Relaxed structures from a DFT study of these cases:
- an O vacancy with added H near the interface of amorphous Al2O3 on bixbyite In2O3(001)
- an O vacancy near the interface of amorphous Al2O3 on bixbyite In2O3(001)

They can include metastable forms and reference structures, such as a clean host or a free molecule. Learned potentials proposed many of the starting structures, and made any amorphous part.

A periodic cell (Al44HIn48O137, charge +2, net moment 1 μB), relaxed in r2SCAN:
230
Lattice="10.1571 0 0 0 10.1571 0 0 0 26.5713" pbc="T T T"
O 6.512 4.052 0.106
O 1.982 4.543 0.266
O 3.889 9.479 0.338
In 2.692 7.776 0.928
In 0.228 9.84 1.044
In 7.891 2.71 1.088
In 0.096 4.981 1.05
In 7.607 7.769 1.124
In 5.305 0.581 1.225
In 2.716 2.8 1.213
In 5.354 5.447 1.24
O 9.329 1.253 2.073
O 1.214 6.448 2.126
O 6.313 9.107 2.125
O 4.213 4.048 2.212
O 4.014 6.814 2.34
O 1.735 9.179 2.407
O 3.675 1.344 2.534
O 8.757 4.146 2.457
O 6.797 6.355 2.511
O 9.085 8.673 2.454
O 6.518 1.754 2.603
O 1.39 3.639 2.669
In 7.838 0.138 3.287
In 2.662 5.257 3.288
In 9.986 2.684 3.643
In 0.5 7.777 3.617
In 4.926 2.678 3.724
In 5.519 7.776 3.654
In 2.673 0.167 3.969
In 7.806 5.237 4.016
O 8.749 1.281 4.85
O 1.354 1.713 4.815
O 6.455 3.682 4.793
O 9.129 6.82 4.768
O 4.02 8.742 4.822
O 6.799 9.217 4.83
O 3.66 4.134 4.879
O 1.744 6.37 4.877
O 9.215 4.045 5.235
O 6.337 6.452 5.222
O 1.268 9.126 5.212
O 4.103 1.34 5.277
In 7.795 7.803 6.134
In 0.159 0.52 6.187
In 2.687 2.714 6.186
In 7.791 2.714 6.186
In 5.235 4.88 6.164
In 0.165 5.599 6.178
In 2.654 7.804 6.211
In 5.248 9.989 6.186
O 4.086 6.41 7.104
O 6.344 1.38 7.169
O 1.266 4.064 7.182
O 9.201 9.143 7.157
O 6.798 4.141 7.535
O 8.74 6.379 7.524
O 1.721 1.298 7.578
O 9.123 1.757 7.62
O 6.452 8.759 7.567
O 4.02 3.671 7.653
O 1.355 6.845 7.662
O 3.704 9.17 7.758
In 7.766 0.201 8.341
In 2.682 5.239 8.369
In 4.989 7.638 8.553
In 0.491 2.748 8.725
In 5.576 2.735 8.732
In 9.929 7.797 8.717
In 2.635 0.223 9.127
In 7.779 5.259 9.051
O 6.43 6.846 9.84
O 6.847 1.344 9.915
O 4.05 1.73 9.941
O 9.122 3.7 9.86
O 3.7 6.448 9.878
O 8.668 9.229 9.895
O 1.732 4.196 9.977
O 1.276 8.784 9.956
O 6.347 4.101 10.291
O 9.187 6.465 10.31
O 1.236 1.414 10.367
O 3.606 9.478 11.053
In 2.565 7.608 11.184
In 10.124 10.088 11.186
In 5.346 0.647 11.297
In 2.671 2.766 11.337
In 7.772 2.791 11.28
In 0.119 4.922 11.284
In 5.251 5.625 11.298
In 7.758 7.794 11.291
H 3.19 10.046 11.742
O 4.124 4.077 12.228
O 6.335 9.184 12.169
O 9.145 1.425 12.368
O 1.177 6.521 12.362
O 8.711 4.196 12.63
O 6.749 6.432 12.632
O 9.223 8.776 12.621
O 6.407 1.877 12.665
O 1.329 3.756 12.74
O 3.961 6.886 12.665
O 3.473 1.352 12.872
In 7.712 0.135 13.432
In 2.675 5.34 13.478
In 4.879 2.788 13.874
In 9.95 2.831 13.901
In 5.435 7.783 13.943
In 0.309 7.611 13.989
In 7.77 5.325 14.165
In 2.5 0.285 14.423
O 3.73 4.276 14.878
O 8.767 6.984 14.934
O 6.912 9.008 14.873
O 4.072 9.102 14.967
O 0.823 9.344 14.967
O 6.655 3.608 15.092
O 1.884 6.572 15.146
O 8.592 1.192 15.178
O 5.691 1.291 15.22
O 0.997 1.678 15.168
O 9.279 4.215 15.329
O 5.981 6.153 15.284
Al 7.16 2.028 15.788
Al 10.018 0.319 16.042
Al 7.926 8.141 15.972
Al 4.725 0.14 16.114
O 3.26 1.162 16.312
Al 6.039 4.764 16.32
O 1.549 3.937 16.474
Al 3.151 4.682 16.471
Al 1.832 2.128 16.789
Al 10.106 4.737 16.765
Al 1.708 7.05 16.84
O 9.154 9.079 16.869
O 4.687 3.966 17.172
O 0.082 6.447 17.26
O 7.483 4.862 17.418
O 7.057 7.602 17.375
O 7.253 2.048 17.545
O 0.567 1.086 17.553
O 2.932 6.011 17.632
O 5.561 9.87 17.571
O 1.484 8.46 17.905
O 9.728 3.885 18.348
Al 9.854 8.158 18.333
Al 7.604 6.319 18.42
O 2.442 2.806 18.469
Al 7.971 3.414 18.458
Al 4.183 3.138 18.649
Al 5.84 8.272 18.587
Al 6.494 0.785 18.718
O 4.122 7.964 18.936
Al 0.739 0.714 19.295
Al 2.584 8.709 19.296
O 4.987 1.735 19.388
Al 1.077 3.599 19.39
O 6.188 6.56 19.381
Al 3.392 6.208 19.456
O 8.9 6.977 19.451
O 6.808 9.385 19.599
O 9.745 9.525 19.586
O 2.441 0.251 19.731
O 6.88 3.879 19.725
O 4.279 4.536 19.694
O 7.712 1.44 20
O 0.317 2.193 20.201
O 1.864 4.901 20.245
O 2.085 7.326 20.251
Al 5.959 5.302 20.612
Al 8.234 9.827 20.659
Al 3.947 0.979 20.796
Al 6.518 2.546 20.944
O 4.297 6.285 21.202
Al 8.583 6.793 21.264
O 3.121 2.464 21.511
Al 3.727 4.217 21.466
Al 9.311 2.272 21.614
Al 1.662 6.178 21.629
O 5.563 1.213 21.744
O 7.332 5.672 21.72
O 5.473 3.943 21.816
O 7.905 8.375 21.798
O 3.743 9.503 21.767
O 9.185 0.532 22.004
O 10.062 6.122 22.005
O 7.793 2.949 22.103
Al 4.006 7.732 22.206
O 0.181 3.404 22.528
O 2.522 4.678 22.694
Al 1.856 2.859 22.834
O 2.406 7.363 22.84
O 1.499 0.979 22.935
Al 6.961 4.232 23.099
Al 2.939 0.003 23.203
Al 0.018 0.071 23.396
Al 9.969 4.969 23.414
Al 6.961 8.297 23.35
Al 5.748 1.183 23.493
O 5.235 7.749 23.489
O 0.123 8.568 23.945
O 6.921 10.023 23.982
O 4.118 0.93 24.117
O 6.189 2.732 24.163
O 8.447 4.669 24.174
O 6.141 5.402 24.159
O 7.967 7.372 24.434
Al 1.767 7.708 24.53
O 1.701 3.151 24.61
O 0.876 5.882 24.561
O 2.506 9.356 24.653
O 9.512 1.063 24.769
Al 4.851 6.37 24.885
Al 2.355 4.883 25.15
O 4.136 4.599 25.311
Al 7.501 5.792 25.269
Al 7.948 0.362 25.37
O 3.152 6.82 25.431
Al 9.463 7.775 25.39
Al 0.492 2.256 25.564
Al 5.294 3.282 25.573
Al 3.243 0.481 25.745
O 6.035 6.752 26.284
O 0.893 8.081 26.32
O 8.629 9.156 26.3
O 4.243 2.018 26.427
O 1.612 1.176 26.524
O 6.962 1.186 26.506
O 9.617 3.237 26.543
O 8.807 6.347 26.542

A periodic cell (Al44HIn48O137, charge +3), relaxed in r2SCAN:
230
Lattice="10.1571 0 0 0 10.1571 0 0 0 26.5713" pbc="T T T"
O 6.52 4.061 0.104
O 1.989 4.56 0.282
O 3.893 9.488 0.338
In 2.693 7.788 0.928
In 0.227 9.851 1.042
In 7.895 2.717 1.09
In 0.095 4.991 1.055
In 7.607 7.777 1.119
In 5.308 0.592 1.225
In 2.718 2.808 1.214
In 5.352 5.45 1.233
O 9.329 1.26 2.078
O 1.206 6.455 2.139
O 6.317 9.118 2.124
O 4.213 4.056 2.219
O 4.01 6.814 2.328
O 1.728 9.185 2.401
O 3.676 1.355 2.531
O 8.757 4.154 2.463
O 6.795 6.362 2.507
O 9.079 8.68 2.455
O 6.519 1.764 2.609
O 1.394 3.642 2.679
In 7.835 0.142 3.286
In 2.659 5.266 3.285
In 9.982 2.693 3.641
In 0.486 7.787 3.618
In 5.517 7.781 3.633
In 4.925 2.692 3.725
In 2.669 0.173 3.952
In 7.798 5.246 4.014
O 1.348 1.717 4.82
O 6.441 3.704 4.804
O 9.115 6.832 4.784
O 4.013 8.744 4.768
O 6.798 9.221 4.843
O 8.744 1.284 4.852
O 3.655 4.159 4.895
O 1.737 6.372 4.889
O 9.205 4.052 5.241
O 6.324 6.463 5.219
O 1.261 9.128 5.202
O 4.096 1.353 5.266
In 0.158 0.515 6.172
In 2.682 2.718 6.173
In 7.774 2.719 6.168
In 5.22 4.92 6.177
In 0.154 5.612 6.172
In 2.669 7.806 6.186
In 7.761 7.798 6.152
In 5.226 9.982 6.16
O 6.322 1.384 7.156
O 1.256 4.077 7.173
O 4.101 6.452 7.169
O 9.204 9.135 7.16
O 6.784 4.143 7.539
O 8.737 6.386 7.538
O 1.711 1.308 7.594
O 9.108 1.754 7.607
O 6.415 8.766 7.6
O 3.648 9.208 7.604
O 4.004 3.663 7.659
O 1.357 6.871 7.689
In 7.758 0.189 8.287
In 2.682 5.246 8.341
In 5.567 2.735 8.708
In 0.465 2.752 8.693
In 4.895 7.775 8.684
In 9.932 7.799 8.723
In 7.752 5.269 9.039
In 2.666 0.198 9.099
O 6.869 1.334 9.876
O 9.099 3.697 9.86
O 1.692 4.197 9.949
O 3.685 6.319 9.912
O 6.41 6.843 9.851
O 8.648 9.219 9.877
O 4.039 1.74 9.985
O 1.283 8.808 10.059
O 6.33 4.082 10.294
O 9.182 6.463 10.315
O 1.216 1.411 10.351
O 4.009 9.171 10.424
In 5.391 0.486 11.123
In 2.673 7.648 11.143
In 10.071 10.121 11.141
In 2.64 2.799 11.256
In 7.74 2.781 11.267
In 0.111 4.926 11.265
In 5.248 5.603 11.28
In 7.754 7.769 11.279
H 3.123 0.305 12.093
O 4.113 4.011 12.248
O 6.354 9.142 12.207
O 1.22 6.553 12.319
O 9.103 1.423 12.371
O 6.298 1.809 12.591
O 8.706 4.176 12.625
O 6.746 6.398 12.632
O 9.233 8.786 12.595
O 3.098 1.043 12.725
O 1.334 3.754 12.721
O 3.971 6.886 12.675
In 7.696 0.122 13.434
In 2.657 5.35 13.48
In 9.959 2.825 13.893
In 5.001 2.897 13.872
In 5.464 7.757 13.949
In 0.283 7.583 13.952
In 7.788 5.322 14.165
In 2.45 0.192 14.58
O 3.706 4.245 14.865
O 8.74 7.006 14.911
O 6.892 9.025 14.903
O 4.09 9.102 14.958
O 0.731 9.324 14.952
O 6.686 3.612 15.099
O 1.866 6.609 15.11
O 8.579 1.19 15.172
O 5.669 1.325 15.19
O 0.994 1.661 15.174
O 9.299 4.223 15.307
O 5.973 6.12 15.275
Al 7.157 2.019 15.8
Al 7.922 8.146 15.989
Al 4.756 0.14 16.108
Al 9.979 0.317 16.067
O 3.261 1.139 16.337
Al 6.075 4.77 16.36
O 1.547 3.928 16.452
Al 3.164 4.641 16.485
Al 1.826 2.128 16.808
Al 10.098 4.718 16.774
Al 1.697 7.026 16.83
O 9.133 9.083 16.896
O 4.71 3.946 17.164
O 0.072 6.431 17.241
O 7.523 4.845 17.428
O 7.053 7.568 17.369
O 7.25 2.044 17.541
O 0.563 1.081 17.559
O 2.934 5.994 17.606
O 5.596 9.866 17.552
O 1.485 8.449 17.882
O 9.742 3.86 18.35
Al 7.625 6.306 18.436
Al 9.862 8.16 18.35
O 2.455 2.82 18.455
Al 7.988 3.375 18.497
Al 5.852 8.258 18.593
Al 6.497 0.782 18.724
Al 4.201 3.135 18.66
O 4.127 7.957 18.906
Al 0.744 0.713 19.312
Al 2.594 8.709 19.277
O 4.986 1.719 19.375
Al 1.091 3.601 19.403
O 6.204 6.561 19.385
Al 3.382 6.202 19.455
O 8.918 6.977 19.455
O 6.817 9.387 19.599
O 9.754 9.526 19.593
O 2.449 0.25 19.713
O 6.875 3.886 19.723
O 4.286 4.539 19.689
O 7.722 1.463 19.974
O 0.332 2.196 20.211
O 1.873 4.92 20.224
O 2.087 7.335 20.237
Al 5.966 5.316 20.624
Al 8.242 9.831 20.667
Al 3.96 0.979 20.8
Al 6.534 2.559 20.954
O 4.304 6.296 21.193
Al 8.597 6.8 21.277
O 3.132 2.469 21.502
Al 3.743 4.218 21.469
Al 9.336 2.282 21.638
Al 1.673 6.187 21.631
O 5.581 1.22 21.738
O 7.344 5.677 21.72
O 5.485 3.95 21.818
O 7.913 8.382 21.799
O 3.751 9.512 21.762
O 9.191 0.54 22.003
O 10.076 6.127 22.008
O 7.813 2.96 22.1
Al 4.017 7.74 22.207
O 0.201 3.418 22.534
O 2.532 4.686 22.678
Al 1.874 2.87 22.844
O 2.413 7.374 22.833
O 1.504 0.99 22.932
Al 6.976 4.237 23.109
Al 2.944 0.01 23.202
Al 0.025 0.078 23.401
Al 9.982 4.98 23.424
Al 6.969 8.305 23.356
Al 5.755 1.189 23.494
O 5.244 7.756 23.487
O 0.13 8.575 23.943
O 6.929 10.031 23.981
O 4.122 0.942 24.11
O 6.199 2.74 24.16
O 8.458 4.675 24.178
O 6.149 5.409 24.159
O 7.976 7.376 24.434
Al 1.774 7.716 24.529
O 1.713 3.167 24.618
O 0.889 5.893 24.562
O 2.511 9.365 24.651
O 9.518 1.076 24.766
Al 4.861 6.378 24.887
Al 2.366 4.902 25.171
O 4.146 4.608 25.321
Al 7.508 5.798 25.274
Al 7.953 0.373 25.371
O 3.159 6.826 25.427
Al 9.47 7.783 25.392
Al 0.498 2.269 25.566
Al 5.303 3.287 25.573
Al 3.247 0.49 25.745
O 6.044 6.761 26.284
O 0.9 8.088 26.319
O 8.635 9.166 26.299
O 4.247 2.026 26.424
O 1.615 1.185 26.523
O 6.965 1.196 26.507
O 9.624 3.247 26.548
O 8.813 6.356 26.544

A periodic cell (Al44HIn48O137, charge +3), relaxed in r2SCAN:
230
Lattice="10.1571 0 0 0 10.1571 0 0 0 26.5713" pbc="T T T"
O 6.527 4.051 0.107
O 1.994 4.544 0.289
O 3.898 9.476 0.341
In 2.697 7.78 0.941
In 7.9 2.708 1.103
In 0.103 4.976 1.073
In 7.619 7.768 1.131
In 0.233 9.843 1.055
In 5.31 0.581 1.236
In 2.724 2.796 1.226
In 5.365 5.442 1.247
O 9.335 1.255 2.089
O 1.212 6.449 2.146
O 6.327 9.109 2.128
O 4.221 4.046 2.222
O 4.02 6.805 2.332
O 1.735 9.18 2.409
O 3.68 1.347 2.538
O 8.761 4.147 2.474
O 6.805 6.355 2.517
O 9.088 8.674 2.462
O 6.524 1.756 2.615
O 1.396 3.637 2.685
In 7.843 0.138 3.301
In 2.667 5.261 3.297
In 0.494 7.781 3.632
In 5.526 7.777 3.645
In 4.934 2.689 3.737
In 9.988 2.688 3.661
In 2.67 0.172 3.967
In 7.806 5.243 4.033
O 1.352 1.715 4.837
O 6.45 3.7 4.814
O 9.122 6.832 4.799
O 4.017 8.744 4.764
O 6.805 9.217 4.848
O 8.75 1.282 4.868
O 3.664 4.159 4.898
O 1.743 6.371 4.896
O 6.334 6.463 5.23
O 1.258 9.128 5.212
O 4.101 1.355 5.271
O 9.215 4.051 5.256
In 0.159 0.513 6.199
In 2.69 2.721 6.187
In 7.783 2.717 6.191
In 5.228 4.92 6.193
In 0.164 5.613 6.19
In 2.677 7.807 6.196
In 7.77 7.803 6.17
In 5.232 9.985 6.167
O 6.329 1.385 7.166
O 1.268 4.079 7.188
O 4.11 6.46 7.178
O 9.201 9.143 7.196
O 6.794 4.142 7.549
O 1.712 1.31 7.609
O 9.108 1.751 7.641
O 8.748 6.389 7.555
O 6.425 8.771 7.604
O 3.647 9.223 7.579
O 4.018 3.671 7.658
O 1.364 6.871 7.699
In 7.737 0.197 8.338
In 2.697 5.249 8.359
In 5.57 2.725 8.725
In 0.484 2.752 8.713
In 4.901 7.801 8.692
In 9.945 7.804 8.74
In 7.758 5.275 9.049
In 2.691 0.21 9.106
O 6.804 1.306 9.928
O 9.112 3.706 9.862
O 3.691 6.335 9.92
O 6.427 6.857 9.851
O 8.663 9.229 9.918
O 4.022 1.768 9.953
O 1.71 4.189 9.965
O 1.297 8.82 10.063
O 6.343 4.091 10.295
O 9.189 6.485 10.343
O 1.241 1.419 10.386
O 4.066 9.153 10.351
In 2.713 7.698 11.145
In 7.745 2.77 11.245
In 10.1 10.133 11.15
In 5.234 0.542 11.264
In 2.677 2.795 11.296
In 0.133 4.934 11.255
In 5.264 5.63 11.267
In 7.745 7.802 11.285
O 4.123 4.114 12.237
O 6.34 9.165 12.222
O 1.255 6.562 12.309
O 9.134 1.432 12.378
O 6.382 1.84 12.625
O 8.712 4.199 12.607
O 6.75 6.431 12.639
O 1.347 3.779 12.743
O 3.975 6.943 12.691
O 9.294 8.833 12.668
O 3.523 1.362 12.795
In 7.666 0.163 13.423
In 2.701 5.371 13.473
In 4.921 2.829 13.814
In 9.95 2.853 13.853
In 0.286 7.533 13.912
In 5.461 7.791 13.946
In 7.755 5.305 14.146
In 2.61 0.443 14.377
O 3.72 4.261 14.877
O 8.766 6.974 14.903
O 6.907 9.021 14.9
O 4.04 9.134 14.935
O 0.957 9.309 15.037
O 0.97 1.623 15.128
O 6.64 3.609 15.077
O 1.828 6.628 15.137
O 8.566 1.191 15.178
O 5.663 1.295 15.197
O 9.249 4.173 15.309
O 6 6.155 15.308
Al 7.127 2.03 15.781
H 1.436 8.892 15.777
Al 7.931 8.119 15.959
Al 4.737 0.125 16.111
Al 9.945 0.389 16.072
O 3.253 1.161 16.314
Al 6.061 4.757 16.341
O 1.518 3.895 16.427
Al 3.169 4.554 16.5
Al 1.821 2.111 16.801
Al 10.043 4.652 16.773
O 9.198 9.062 16.812
Al 1.674 6.868 16.885
O 4.724 3.906 17.177
O 0.031 6.358 17.268
O 7.518 4.815 17.423
O 7.126 7.584 17.393
O 7.235 2.013 17.528
O 0.558 1.078 17.554
O 2.931 5.896 17.633
O 5.57 9.83 17.555
O 1.488 8.386 17.81
Al 9.843 8.133 18.326
O 2.453 2.815 18.438
O 9.724 3.803 18.352
Al 7.643 6.275 18.431
Al 7.964 3.334 18.498
Al 5.858 8.228 18.585
Al 6.481 0.756 18.714
Al 4.204 3.109 18.671
O 4.125 7.909 18.871
Al 2.597 8.672 19.232
Al 0.742 0.694 19.314
O 4.973 1.681 19.372
Al 1.084 3.582 19.401
O 6.204 6.526 19.358
Al 3.384 6.165 19.468
O 8.923 6.96 19.462
O 6.806 9.367 19.599
O 9.743 9.508 19.552
O 2.442 0.21 19.677
O 6.858 3.859 19.722
O 4.279 4.504 19.712
O 7.717 1.445 19.957
O 0.344 2.171 20.216
O 1.852 4.91 20.21
O 2.079 7.317 20.209
Al 5.969 5.299 20.622
Al 8.236 9.813 20.659
Al 3.973 0.95 20.804
Al 6.546 2.539 20.961
O 4.314 6.293 21.181
Al 8.603 6.785 21.282
O 3.139 2.437 21.502
Al 3.763 4.176 21.486
Al 9.352 2.264 21.646
Al 1.673 6.169 21.622
O 5.593 1.201 21.74
O 7.35 5.66 21.71
O 5.499 3.932 21.829
O 7.915 8.368 21.797
O 3.749 9.5 21.758
O 9.201 0.517 21.987
O 10.079 6.113 22.011
O 7.826 2.942 22.1
Al 4.022 7.726 22.21
O 0.209 3.407 22.533
O 2.538 4.665 22.66
Al 1.878 2.854 22.849
O 2.415 7.358 22.821
O 1.504 0.976 22.931
Al 6.985 4.22 23.117
Al 2.946 -0.001 23.202
Al 0.026 0.061 23.402
Al 9.991 4.967 23.429
Al 6.975 8.293 23.361
Al 5.761 1.175 23.5
O 5.25 7.745 23.485
O 0.136 8.561 23.944
O 6.937 10.02 23.984
O 4.124 0.933 24.107
O 6.207 2.726 24.163
O 8.466 4.662 24.18
O 6.16 5.4 24.157
O 7.985 7.364 24.436
Al 1.781 7.699 24.529
O 1.715 3.158 24.618
O 0.903 5.877 24.559
O 2.522 9.347 24.648
O 9.52 1.069 24.76
Al 4.868 6.359 24.892
Al 2.374 4.891 25.184
O 4.153 4.589 25.311
Al 7.514 5.787 25.281
Al 7.959 0.366 25.378
O 3.166 6.807 25.424
Al 9.477 7.775 25.4
Al 0.502 2.258 25.571
Al 5.31 3.27 25.581
Al 3.251 0.476 25.749
O 6.051 6.745 26.286
O 0.91 8.076 26.319
O 8.644 9.159 26.303
O 4.25 2.012 26.427
O 1.619 1.171 26.522
O 6.968 1.19 26.51
O 8.821 6.347 26.548
O 9.627 3.236 26.554

A periodic cell (Al44HIn48O137, charge +3), relaxed in r2SCAN:
230
Lattice="10.1571 0 0 0 10.1571 0 0 0 26.5713" pbc="T T T"
O 6.527 4.054 0.105
O 1.996 4.542 0.294
O 3.901 9.479 0.345
In 2.702 7.78 0.944
In 7.902 2.709 1.101
In 0.103 4.979 1.071
In 7.621 7.767 1.132
In 0.235 9.842 1.054
In 5.315 0.581 1.236
In 2.726 2.794 1.23
In 5.366 5.441 1.247
O 9.338 1.253 2.087
O 1.217 6.447 2.146
O 6.329 9.108 2.129
O 4.225 4.044 2.226
O 4.023 6.803 2.335
O 1.738 9.178 2.409
O 3.685 1.345 2.54
O 8.765 4.144 2.473
O 6.809 6.352 2.517
O 9.092 8.672 2.462
O 6.528 1.755 2.615
O 1.402 3.634 2.69
In 7.846 0.135 3.298
In 2.673 5.256 3.297
In 0.498 7.778 3.631
In 5.531 7.771 3.644
In 4.937 2.684 3.739
In 9.993 2.682 3.657
In 2.677 0.165 3.967
In 7.81 5.235 4.03
O 1.358 1.709 4.837
O 6.455 3.692 4.814
O 9.128 6.821 4.792
O 4.023 8.736 4.765
O 6.81 9.21 4.846
O 8.757 1.274 4.865
O 3.669 4.151 4.904
O 1.75 6.364 4.895
O 6.337 6.453 5.229
O 1.269 9.12 5.212
O 4.107 1.346 5.273
O 9.221 4.041 5.253
In 0.167 0.506 6.194
In 2.696 2.711 6.189
In 7.79 2.707 6.186
In 5.235 4.909 6.195
In 0.173 5.6 6.183
In 2.687 7.797 6.194
In 7.776 7.791 6.163
In 5.237 9.973 6.165
O 6.335 1.373 7.163
O 1.273 4.067 7.192
O 4.117 6.445 7.185
O 9.209 9.13 7.173
O 6.8 4.125 7.547
O 8.758 6.375 7.543
O 1.72 1.299 7.614
O 9.117 1.742 7.638
O 6.431 8.758 7.599
O 3.655 9.211 7.583
O 4.024 3.656 7.666
O 1.378 6.858 7.693
In 7.747 0.184 8.322
In 2.702 5.235 8.363
In 0.492 2.738 8.719
In 5.575 2.704 8.724
In 4.91 7.788 8.691
In 9.96 7.794 8.719
In 7.781 5.247 9.038
In 2.699 0.196 9.111
O 6.439 6.827 9.834
O 6.811 1.278 9.927
O 9.123 3.686 9.87
O 3.695 6.321 9.931
O 8.681 9.214 9.88
O 4.029 1.752 9.975
O 1.72 4.177 9.974
O 1.311 8.802 10.06
O 6.354 4.06 10.286
O 9.22 6.459 10.316
O 1.252 1.4 10.393
O 4.076 9.136 10.355
In 10.105 10.108 11.142
In 7.75 2.742 11.246
In 5.273 5.591 11.243
In 2.721 7.688 11.156
In 7.776 7.775 11.244
In 5.25 0.518 11.265
In 2.677 2.778 11.31
In 0.146 4.93 11.268
O 4.128 4.098 12.245
O 6.349 9.125 12.212
O 9.149 1.417 12.366
O 1.266 6.578 12.357
O 6.382 1.803 12.633
O 8.714 4.175 12.601
O 6.798 6.366 12.59
O 9.238 8.786 12.593
O 4.01 6.947 12.704
O 3.512 1.333 12.847
O 1.351 3.779 12.751
In 7.714 0.12 13.407
In 2.712 5.378 13.476
In 4.914 2.807 13.824
In 5.61 7.706 13.847
In 9.923 2.856 13.856
In 0.335 7.646 13.962
In 7.802 5.292 14.153
In 2.433 0.498 14.36
O 0.842 9.449 14.838
O 3.726 4.282 14.886
O 8.781 7.001 14.869
O 6.891 8.997 14.889
O 3.994 9.023 15.005
O 6.643 3.551 15.078
O 5.611 1.236 15.2
O 8.555 1.158 15.165
O 0.938 1.754 15.186
O 2.014 6.811 15.159
H 3.354 8.309 15.226
O 9.273 4.214 15.308
O 6.037 6.112 15.271
Al 7.104 1.958 15.776
Al 10.003 0.331 16.02
Al 7.941 8.118 15.96
Al 4.662 0.154 16.177
O 3.188 1.138 16.292
Al 6.07 4.72 16.323
O 1.536 3.964 16.458
Al 3.172 4.633 16.506
Al 1.786 2.155 16.816
Al 10.06 4.694 16.779
O 9.197 9.054 16.817
Al 1.682 6.991 16.895
O 4.709 3.929 17.18
O 0.052 6.403 17.225
O 7.512 4.819 17.415
O 7.095 7.587 17.378
O 0.55 1.074 17.549
O 7.209 2.009 17.525
O 2.933 5.971 17.643
O 5.533 9.835 17.573
O 1.47 8.421 17.924
O 9.718 3.828 18.346
Al 9.835 8.17 18.341
O 2.439 2.82 18.449
Al 7.628 6.284 18.42
Al 7.958 3.339 18.485
Al 5.847 8.231 18.602
Al 6.468 0.765 18.727
Al 4.189 3.127 18.675
O 4.117 7.941 18.916
Al 0.732 0.707 19.303
Al 2.588 8.695 19.313
O 4.957 1.694 19.37
Al 1.071 3.599 19.407
O 6.199 6.535 19.36
O 8.917 6.967 19.448
Al 3.371 6.182 19.484
O 6.804 9.373 19.596
O 9.723 9.532 19.572
O 2.433 0.242 19.718
O 6.854 3.866 19.715
O 4.269 4.519 19.716
O 7.703 1.453 19.961
O 0.327 2.186 20.213
O 1.842 4.927 20.213
O 2.098 7.328 20.278
Al 5.968 5.307 20.623
Al 8.228 9.828 20.667
Al 3.957 0.966 20.81
Al 6.542 2.55 20.961
O 4.324 6.288 21.201
Al 8.601 6.792 21.276
O 3.138 2.456 21.514
Al 3.764 4.195 21.495
O 5.585 1.21 21.739
Al 9.349 2.274 21.651
O 7.35 5.667 21.708
Al 1.671 6.17 21.652
O 5.5 3.938 21.828
O 7.91 8.374 21.797
O 3.745 9.501 21.764
O 9.191 0.53 22
O 10.073 6.121 22.021
O 7.823 2.953 22.099
Al 4.019 7.727 22.218
O 0.207 3.412 22.542
O 2.532 4.675 22.667
O 1.503 0.979 22.933
Al 1.876 2.859 22.854
O 2.423 7.356 22.854
Al 6.981 4.226 23.117
Al 2.943 10.156 23.209
Al 0.024 0.067 23.405
Al 9.983 4.972 23.437
Al 6.973 8.296 23.363
Al 5.758 1.178 23.498
O 5.248 7.753 23.495
O 0.135 8.566 23.948
O 6.936 10.024 23.984
O 4.124 0.933 24.11
O 6.203 2.731 24.161
O 8.459 4.664 24.185
O 6.155 5.407 24.157
O 7.983 7.367 24.437
Al 1.781 7.707 24.547
O 1.72 3.157 24.623
O 0.899 5.876 24.569
O 2.517 9.356 24.66
O 9.521 1.071 24.767
Al 4.865 6.367 24.896
Al 2.371 4.891 25.189
O 4.151 4.595 25.312
Al 7.509 5.789 25.283
Al 7.958 0.367 25.379
O 3.165 6.814 25.444
Al 9.473 7.778 25.401
Al 0.505 2.26 25.575
Al 5.308 3.275 25.58
Al 3.253 0.481 25.754
O 6.05 6.747 26.289
O 0.906 8.076 26.323
O 8.641 9.161 26.305
O 4.252 2.016 26.429
O 1.621 1.174 26.529
O 6.968 1.193 26.51
O 8.82 6.348 26.549
O 9.629 3.24 26.554
